Relaxed point defects in B2BiSe4 (P4/nnc)

Each is one defect in a periodic cell, named by the atoms that it adds and removes. Nearby atoms may have rearranged, and its site needn't be the most stable one. Unless it was free, the lattice is the bulk crystal's, which may come from another functional.

Se in place of one B atom (B15Bi8Se33, charge -1), loosely relaxed in r2SCAN+rVV10:
56
Lattice="7.5148 7.5148 0 -7.5148 7.5148 0 0 0 11.0289" pbc="T T T"
B 3.828 7.473 0.005
B 0 3.73 0.053
Se -4.554 7.271 0.173
Se -1.219 10.186 1.302
Se 1.109 12.189 1.339
Se -1.11 2.682 1.448
Se 1.132 4.803 1.41
Se 4.895 6.4 1.405
Bi -0.002 7.548 1.439
Se 2.759 8.629 1.353
Bi -7.309 7.512 1.533
Se -2.774 6.432 1.563
Se -4.829 9.203 1.913
B -0.053 11.19 2.685
B 0.004 3.77 2.818
B 3.799 7.521 2.763
B -3.781 7.74 2.874
Bi -3.786 3.797 3.921
Bi 3.724 3.783 4.02
Se 2.626 6.521 4.149
Se 4.911 8.595 4.141
Se 1.021 10.088 4.08
Se -1.049 12.386 4.056
Se -1.07 4.929 4.159
Se -4.922 6.561 4.171
Se -2.508 8.606 4.216
Se 1.003 2.679 4.273
B -0.022 11.251 5.429
B -3.699 7.539 5.522
B 3.78 7.544 5.525
B -0.042 3.826 5.593
Se -2.498 6.434 6.782
Se -1.045 10.128 6.809
Se 1.012 12.384 6.78
Se -1.072 2.649 6.938
Se 4.942 6.483 6.867
Se -4.831 8.545 6.924
Se 2.635 8.533 6.931
Bi -3.768 3.768 7.03
Se 1.026 4.921 6.97
Bi -3.725 11.24 7.129
B -3.582 7.467 8.219
B -0.001 11.257 8.194
B -0.027 3.769 8.333
B 3.801 7.47 8.283
Se -4.754 6.022 9.192
Bi -0.07 7.497 9.403
Bi 7.486 7.484 9.423
Se -2.533 8.714 9.396
Se 1.128 10.193 9.573
Se -1.15 12.274 9.595
Se 1.138 2.705 9.679
Se -1.185 4.763 9.731
Se 2.812 6.324 9.678
Se 4.863 8.635 9.656
B -0.027 11.2 10.97

Se in place of one B atom (B15Bi8Se33, charge -3), loosely relaxed in r2SCAN+rVV10:
56
Lattice="7.5148 7.5148 0 -7.5148 7.5148 0 0 0 11.0289" pbc="T T T"
B 3.751 7.404 0.049
B 0.058 11.223 0.084
Se -4.299 9.415 0.691
Se -2.578 6.396 1.133
Se -1.163 2.707 1.379
Se 1.126 4.749 1.366
Se 4.592 6.141 1.411
Se 2.764 8.622 1.375
Se 1.187 12.285 1.44
Bi -0.111 7.441 1.549
Se -1.08 10.204 1.46
Bi 7.413 7.438 1.61
Se -5.133 8.042 2.422
B -0.03 3.756 2.761
B 3.713 7.421 2.767
B 0.065 11.231 2.822
Bi -3.812 3.88 4.002
Bi -3.712 11.028 3.959
Se -1.066 4.984 4.093
Se 4.911 8.476 4.105
Se 0.968 2.671 4.225
Se 2.574 6.453 4.186
Se 1.081 10.107 4.234
Se -1.03 12.355 4.179
Se -2.503 8.55 4.291
Se -5.154 6.27 4.552
B -3.762 7.458 5.447
B -0.053 3.878 5.503
B 3.777 7.476 5.498
B 0.014 11.264 5.587
Se -1.093 2.676 6.844
Se -2.585 6.404 6.848
Se 1.015 4.949 6.898
Se 4.952 6.449 6.883
Se -4.861 8.547 6.902
Se 2.666 8.508 6.936
Se -1.036 10.125 6.943
Se 1.015 12.393 7.009
Bi -3.767 11.244 7.071
Bi 3.756 11.27 7.118
B -0.071 3.793 8.245
B -3.664 7.503 8.217
B 3.816 7.444 8.288
B -0.003 11.232 8.352
Bi 0.123 7.451 9.434
Se -2.443 8.677 9.4
Bi -7.393 7.488 9.539
Se 1.081 2.756 9.57
Se -1.188 4.811 9.635
Se 2.783 6.265 9.64
Se -4.675 6.509 9.715
Se 4.843 8.543 9.704
Se 1.181 10.196 9.705
Se -1.103 12.278 9.757
B -0.038 3.747 11.009
B -3.445 7.77 10.965

Se in place of one B atom (B15Bi8Se33, charge -5), loosely relaxed in r2SCAN+rVV10:
56
Lattice="7.5148 7.5148 0 -7.5148 7.5148 0 0 0 11.0289" pbc="T T T"
B 3.689 7.524 0.035
B 0.072 3.792 0.066
Se -1.199 10.196 1.316
Se -1.122 2.779 1.435
Se 4.713 6.391 1.438
Se 2.694 8.703 1.401
Bi 0.099 0.102 1.537
Se 1.184 4.813 1.475
Se -2.661 6.398 1.513
Se 1.051 12.265 1.456
Bi -0.136 7.489 1.59
Se -4.556 9.318 1.818
B -3.597 7.77 2.699
B -0.067 11.177 2.742
B 0 3.787 2.837
B 3.668 7.531 2.784
Bi -3.81 3.932 3.892
Bi -3.819 11.165 3.925
Se 2.507 6.493 4.148
Se -4.805 6.636 4.09
Se 1.031 10.102 4.129
Se -1.103 12.336 4.115
Se -1.044 4.917 4.212
Se -2.391 8.611 4.196
Se 4.77 8.584 4.205
Se 0.974 2.622 4.254
B -3.545 7.515 5.499
B 3.626 7.49 5.55
B -0.06 11.219 5.493
B -0.028 3.771 5.605
Se -2.259 6.466 6.693
Se 0.986 12.364 6.812
Se 4.79 6.455 6.92
Se 2.405 8.412 6.924
Se -1.04 10.07 6.889
Se -1.021 2.633 6.997
Se 1.089 4.88 6.957
Se -4.741 8.361 6.968
Bi 3.716 11.216 7.043
Bi -3.757 11.075 7.135
B -0.017 11.258 8.247
B -3.427 7.199 8.253
B 3.615 7.468 8.315
B 0.031 3.797 8.368
Se -4.277 5.57 9.075
Bi -0.1 7.551 9.473
Se -2.612 8.558 9.526
Bi 7.468 7.528 9.552
Se 4.56 8.732 9.632
Se 1.15 10.26 9.639
Se -1.171 12.279 9.636
Se 1.165 2.75 9.701
Se 2.722 6.274 9.738
Se -1.092 4.816 9.76
Se -5.301 7.19 10.881
B -0.011 11.262 11.028

Se in place of one B atom (B15Bi8Se33, charge +2, atomic moments summing to 0.7 μB), loosely relaxed in r2SCAN+rVV10:
56
Lattice="7.5148 7.5148 0 -7.5148 7.5148 0 0 0 11.0289" pbc="T T T"
B -0.004 3.751 0.009
B -0.001 11.268 0.006
Se -2.534 6.188 0.922
Se -4.772 8.768 1.128
Se -1.161 2.732 1.385
Se 1.161 4.79 1.371
Se 4.823 6.397 1.368
Se 2.734 8.679 1.367
Se -1.147 10.231 1.383
Se 1.153 12.315 1.376
Bi 0.093 7.545 1.517
Bi 7.439 7.515 1.512
B 3.771 7.535 2.749
B -0.01 3.782 2.756
Se -3.795 7.312 2.769
B 0.001 11.278 2.752
Bi 3.717 3.845 3.966
Se 1.041 2.643 4.136
Se -1.061 4.919 4.135
Se 2.623 6.493 4.128
Se 4.909 8.584 4.128
Se 1.02 10.095 4.125
Bi 3.743 11.2 4.058
Se -1.045 12.406 4.144
Se -2.587 8.584 4.426
Se -5.235 6.421 4.575
B 0.001 3.783 5.507
B 3.767 7.535 5.518
B -0.005 11.241 5.499
B -3.862 7.507 5.678
Se -1.018 2.623 6.889
Se 1.053 4.926 6.881
Se -2.635 6.449 6.938
Se 4.934 6.502 6.876
Se 2.598 8.536 6.897
Se -1.045 10.119 6.895
Se 1.053 12.358 6.874
Se -4.958 8.623 7
Bi 3.77 3.824 7.084
Bi 3.771 11.208 7.148
B 0.035 3.772 8.234
B -3.766 7.527 8.281
B 3.764 7.504 8.264
B -0.026 11.269 8.306
Bi 0.069 7.524 9.442
Bi 7.468 7.529 9.414
Se -4.839 6.373 9.614
Se -2.666 8.698 9.577
Se 4.792 8.674 9.638
Se 1.151 10.243 9.643
Se 1.147 2.717 9.657
Se -1.122 4.792 9.65
Se 2.739 6.357 9.655
Se -1.161 12.307 9.662
B -3.703 7.515 10.883
B 3.766 7.53 11.012

Se in place of one B atom (B15Bi8Se33, charge -2, atomic moments summing to 0.7 μB), loosely relaxed in r2SCAN+rVV10:
56
Lattice="7.5148 7.5148 0 -7.5148 7.5148 0 0 0 11.0289" pbc="T T T"
B 3.819 7.467 0.019
B -0.038 3.751 0.057
Se -4.868 7.587 0.071
Se -1.202 10.213 1.3
Se 1.144 12.201 1.306
Se 1.124 4.807 1.407
Se 4.846 6.351 1.413
Se 2.777 8.636 1.356
Se -1.115 2.69 1.458
Se -2.698 6.466 1.537
Bi -7.324 7.432 1.465
Bi -0.091 7.51 1.528
Se -4.67 9.254 1.926
B -0.025 11.211 2.672
B 0.011 3.765 2.817
B 3.792 7.519 2.758
B -3.643 7.75 2.832
Bi -3.748 3.838 3.908
Se -1.02 12.4 4.049
Bi 3.76 3.783 4.074
Se -4.852 6.579 4.127
Se 4.913 8.58 4.147
Se 1.051 10.106 4.058
Se -1.042 4.93 4.175
Se 2.62 6.513 4.152
Se 1.027 2.669 4.267
Se -2.45 8.61 4.274
B -0.007 11.239 5.421
B -3.676 7.53 5.536
B 3.778 7.532 5.524
B -0.025 3.811 5.591
Se -2.495 6.418 6.81
Se -1.031 10.105 6.8
Se 1.01 12.381 6.774
Se -1.077 2.656 6.936
Se 4.923 6.463 6.88
Se -4.848 8.498 6.939
Se 2.625 8.524 6.921
Bi -3.781 3.786 7.036
Se 1.038 4.917 6.974
Bi -3.728 11.182 7.16
B 0.007 11.237 8.183
B -0.059 3.799 8.334
B -3.626 7.388 8.264
B 3.783 7.469 8.287
Se -4.75 5.941 9.224
Bi -0.095 7.493 9.427
Se -2.573 8.678 9.422
Bi -0.028 14.988 9.396
Se 1.134 10.181 9.571
Se -1.149 12.255 9.573
Se 1.075 2.729 9.667
Se -1.221 4.788 9.73
Se 2.792 6.328 9.679
Se 4.848 8.626 9.651
B -0.016 11.201 10.955

Se in place of one B atom (B15Bi8Se33, charge -4, atomic moments summing to 0.7 μB), loosely relaxed in r2SCAN+rVV10:
56
Lattice="7.5148 7.5148 0 -7.5148 7.5148 0 0 0 11.0289" pbc="T T T"
B 3.727 7.548 0.032
B 0.056 3.792 0.081
Se -1.235 10.199 1.321
Se -1.126 2.764 1.449
Se 4.784 6.423 1.425
Se 2.704 8.687 1.407
Se 1.041 12.255 1.434
Se 1.169 4.818 1.483
Se -2.671 6.371 1.527
Bi 0.092 0.094 1.582
Bi -0.15 7.488 1.574
Se -4.697 9.202 1.802
B -3.665 7.705 2.71
B -0.089 11.184 2.732
B 0.002 3.775 2.848
B 3.708 7.534 2.782
Bi -3.802 3.882 3.861
Bi -3.828 11.166 3.955
Se -4.86 6.585 4.096
Se 1.018 10.101 4.112
Se -1.116 12.341 4.113
Se -1.049 4.902 4.218
Se 2.558 6.485 4.153
Se -2.468 8.593 4.19
Se 4.819 8.58 4.194
Se 0.977 2.61 4.268
B -3.622 7.488 5.497
B 3.679 7.498 5.547
B -0.051 11.228 5.482
B -0.032 3.764 5.615
Se -2.339 6.415 6.694
Se 0.997 12.372 6.806
Se 4.828 6.462 6.924
Se 2.482 8.469 6.92
Se -1.037 10.08 6.872
Se -1.03 2.622 7.003
Se 1.072 4.881 6.965
Se -4.775 8.377 6.97
Bi 3.723 11.235 6.987
Bi -3.745 11.102 7.133
B -3.447 7.251 8.246
B -0.011 11.261 8.241
B 3.669 7.492 8.319
B 0.018 3.792 8.374
Se -4.307 5.649 9.129
Bi -0.084 7.538 9.507
Se -2.581 8.606 9.481
Bi -0.008 0.063 9.584
Se 4.615 8.75 9.642
Se 1.133 10.244 9.638
Se -1.155 12.295 9.625
Se 1.168 2.758 9.718
Se 2.755 6.307 9.733
Se -1.109 4.808 9.763
Se -5.171 7.194 10.838
B -0.037 11.252 11.018
